Relaxed structures: P-62m TaN(10-11) on P-43m Cu3TaS4(110)

3 cells of TaN(10-11) on 2 of Cu3TaS4(110), with [1-10-1] along [1-11]; the film is strained by +1.8% and −1.1% in the plane and +0.0% along its normal. The learned potential PET-MAD placed the film on the substrate, for up to three pairs of terminations. DFT then relaxed up to 6 Å on each side of the interface, with the rest of the substrate held and the rest of the film rigid, and the same atoms of each slab alone.

The interface (30 Cu, 45 N, 40 S and 55 Ta atoms), relaxed in r2SCAN+rVV10:
170
Lattice="5.4481 7.7047 0 -5.4481 7.7047 0 0 0 46.08" pbc="T T F"
S -1.277 4.212 6.981
S -1.277 11.917 6.981
Cu -2.478 6 7.432
Cu 2.97 6 7.432
S 1.366 2.035 8.84
Ta -2.707 3.852 8.796
S 1.366 9.74 8.84
Ta -2.707 11.557 8.796
Cu 0.016 3.923 8.895
Cu 0.016 11.628 8.895
S -4.046 5.798 8.982
S 1.402 5.798 8.982
S -1.412 3.804 10.712
S -1.412 11.508 10.712
Cu -2.67 5.724 10.833
Cu 2.778 5.724 10.833
S -1.395 7.703 10.832
S 4.054 7.703 10.832
Cu -2.795 9.622 10.757
Cu 2.653 9.622 10.757
Cu 0 0 12.711
S -4.057 5.819 12.711
S 1.391 5.819 12.711
Ta -2.724 7.705 12.711
Cu 0 7.705 12.711
Ta 2.724 7.705 12.711
S -4.057 9.59 12.711
S 1.391 9.59 12.711
Cu -2.724 5.779 14.637
Cu 2.724 5.779 14.637
S -1.391 7.705 14.597
S 4.057 7.705 14.597
Cu -2.724 9.631 14.637
Cu 2.724 9.631 14.637
S -1.391 3.852 14.678
S -1.391 11.557 14.678
S 1.391 1.967 16.564
Ta -2.724 3.852 16.564
Cu 0 3.852 16.564
Ta 2.724 3.852 16.564
S -4.057 5.738 16.564
S 1.391 5.738 16.564
S 1.391 9.672 16.564
Cu 0 11.557 16.564
S -1.391 3.852 18.449
S -1.391 11.557 18.449
Cu -2.724 5.779 18.49
Cu 2.724 5.779 18.49
S -1.391 7.705 18.531
S 4.057 7.705 18.531
Cu -2.724 9.631 18.49
Cu 2.724 9.631 18.49
Cu 0 0 20.416
S -4.057 5.819 20.416
S 1.391 5.819 20.416
Ta -2.724 7.705 20.416
Cu 0 7.705 20.416
Ta 2.724 7.705 20.416
S -4.057 9.59 20.416
S 1.391 9.59 20.416
S -1.416 7.726 22.314
S 4.075 7.735 22.289
Cu 2.817 9.735 22.311
S -1.534 11.523 22.265
Cu -2.769 5.801 22.378
Cu 2.726 5.825 22.43
Cu -2.853 9.6 22.353
S -1.368 3.981 22.493
Cu 0.096 11.435 23.806
S 1.267 2.047 24.233
S 1.52 9.697 24.17
S 1.261 13.407 24.184
Cu 0.068 4.085 24.305
Ta -2.686 11.469 24.276
Ta -2.722 3.909 24.384
S 1.708 5.797 24.532
S -1.05 11.284 25.876
Cu 0.199 14.47 26.07
S -1.232 4.007 26.201
Cu 3.434 5.762 26.361
N 1.631 3.9 27.55
N -3.82 6.499 27.49
N 1.67 9.005 27.548
Ta -2.193 5.494 28.035
Ta 3.321 7.982 28.003
Ta -2.133 10.678 28.032
N -0.004 0.955 28.382
Ta 0.126 2.934 28.402
N -0.014 6.101 28.407
Ta 0.139 8.079 28.429
Ta 0.066 13.205 28.378
N -0.013 11.217 28.491
Ta 1.994 5.503 28.773
Ta -3.438 8.085 28.766
Ta 2.005 10.627 28.802
N -1.499 3.896 29.318
N -1.47 9.05 29.318
N 3.975 6.477 29.366
N -2.339 6.516 29.875
N 3.127 9.063 29.867
N -2.348 11.638 29.892
Ta -0.489 5.506 30.395
Ta 4.972 8.074 30.397
Ta -0.484 10.639 30.429
Ta 1.595 2.938 30.838
Ta -3.838 5.514 30.834
N 1.591 6.043 30.831
Ta 1.609 8.073 30.824
N -3.848 8.614 30.827
N 1.599 11.182 30.84
Ta -1.774 2.928 31.212
Ta 3.673 5.501 31.223
Ta -1.773 8.071 31.211
N 0.079 3.931 31.779
N 0.094 9.059 31.783
N 0.09 14.202 31.779
N -0.747 1.365 32.309
N -0.75 6.502 32.305
N -0.747 11.639 32.319
Ta -4.334 8.062 32.85
Ta 1.109 5.495 32.85
Ta 1.113 10.631 32.855
N -2.266 3.49 33.255
Ta -2.251 5.508 33.259
N 3.182 6.059 33.255
Ta 3.197 8.077 33.259
N -2.266 8.627 33.255
Ta -2.251 10.645 33.259
Ta -0.169 2.927 33.667
Ta -0.169 8.063 33.667
Ta -0.169 13.2 33.667
N 1.694 3.919 34.214
N -3.754 6.487 34.214
N 1.694 9.055 34.214
N 0.852 1.354 34.747
N 0.852 6.49 34.747
N 0.852 11.627 34.747
Ta 2.705 5.5 35.304
Ta -2.743 8.069 35.304
Ta 2.705 10.637 35.304
N -0.66 3.478 35.698
Ta -0.632 5.5 35.718
Ta 4.816 8.068 35.718
N -0.66 8.614 35.698
Ta -0.632 10.636 35.718
N -0.66 13.751 35.698
Ta 1.415 2.928 36.109
Ta 1.415 8.065 36.109
Ta 1.415 13.201 36.109
N -2.175 6.487 36.635
N 3.273 9.055 36.635
N -2.175 11.623 36.635
N 2.409 6.456 37.212
N -3.039 9.024 37.212
N 2.409 11.593 37.212
Ta -1.032 2.952 37.734
Ta -1.032 8.088 37.734
Ta -1.032 13.225 37.734
Ta 0.799 5.511 38.125
Ta -4.649 8.08 38.125
Ta 0.799 10.648 38.125
N 1.009 3.526 38.212
N 1.009 8.662 38.212
N 1.009 13.799 38.212
Ta -2.352 5.525 38.405
Ta 3.096 8.093 38.405
Ta -2.352 10.661 38.405
N -0.711 1.325 39.009
N -0.711 6.462 39.009
N -0.711 11.598 39.009

The strained slab of P-62m TaN(10-11) alone (45 N and 45 Ta atoms), relaxed in r2SCAN+rVV10:
90
Lattice="5.4481 7.7047 0 -5.4481 7.7047 0 0 0 25.6" pbc="T T F"
N 1.591 3.992 7.084
N -3.857 6.561 7.084
N 1.591 9.129 7.084
Ta -2.209 5.622 7.639
Ta 3.239 8.191 7.639
Ta -2.209 10.759 7.639
N -0.079 1.04 7.906
N -0.079 6.177 7.906
N -0.079 11.313 7.906
Ta 0.082 3.042 7.962
Ta 0.082 8.178 7.962
Ta 0.082 13.315 7.962
Ta 1.972 5.629 8.297
Ta -3.476 8.197 8.297
Ta 1.972 10.765 8.297
N -1.5 4.01 8.89
N 3.948 6.578 8.89
N -1.5 9.146 8.89
N -2.374 6.595 9.425
N 3.074 9.164 9.425
N -2.374 11.732 9.425
Ta -0.508 5.596 9.947
Ta 4.941 8.165 9.947
Ta -0.508 10.733 9.947
Ta 1.564 3.023 10.37
Ta -3.884 5.591 10.37
N 1.573 6.133 10.364
Ta 1.564 8.16 10.37
N -3.876 8.701 10.364
N 1.573 11.27 10.364
Ta -1.806 3.026 10.76
Ta 3.642 5.595 10.76
Ta -1.806 8.163 10.76
N 0.055 4.023 11.322
N 0.055 9.159 11.322
N 0.055 14.296 11.322
N -0.776 1.46 11.85
N -0.776 6.596 11.85
N -0.776 11.733 11.85
Ta 1.083 5.589 12.389
Ta -4.365 8.157 12.389
Ta 1.083 10.725 12.389
N -2.294 3.586 12.795
Ta -2.279 5.604 12.799
N 3.154 6.154 12.795
Ta 3.17 8.172 12.799
N -2.294 8.722 12.795
Ta -2.279 10.74 12.799
Ta -0.196 3.022 13.207
Ta -0.196 8.159 13.207
Ta -0.196 13.295 13.207
N 1.666 4.014 13.754
N -3.782 6.582 13.754
N 1.666 9.151 13.754
N 0.824 1.449 14.287
N 0.824 6.585 14.287
N 0.824 11.722 14.287
Ta 2.677 5.596 14.844
Ta -2.771 8.164 14.844
Ta 2.677 10.732 14.844
N -0.688 3.573 15.238
N -0.688 8.709 15.238
N -0.688 13.846 15.238
Ta -0.66 5.595 15.258
Ta 4.788 8.163 15.258
Ta -0.66 10.731 15.258
Ta 1.387 3.023 15.649
Ta 1.387 8.16 15.649
Ta 1.387 13.296 15.649
N -2.203 6.582 16.175
N 3.245 9.15 16.175
N -2.203 11.718 16.175
N 2.381 6.551 16.752
N -3.067 9.12 16.752
N 2.381 11.688 16.752
Ta -1.06 3.047 17.274
Ta -1.06 8.183 17.274
Ta -1.06 13.32 17.274
Ta 0.771 5.606 17.665
Ta -4.676 8.175 17.665
Ta 0.771 10.743 17.665
N 0.982 3.621 17.751
N 0.982 8.758 17.751
N 0.982 13.894 17.751
Ta -2.379 5.62 17.945
Ta 3.069 8.188 17.945
Ta -2.379 10.756 17.945
N -0.739 1.421 18.549
N -0.739 6.557 18.549
N -0.739 11.694 18.549
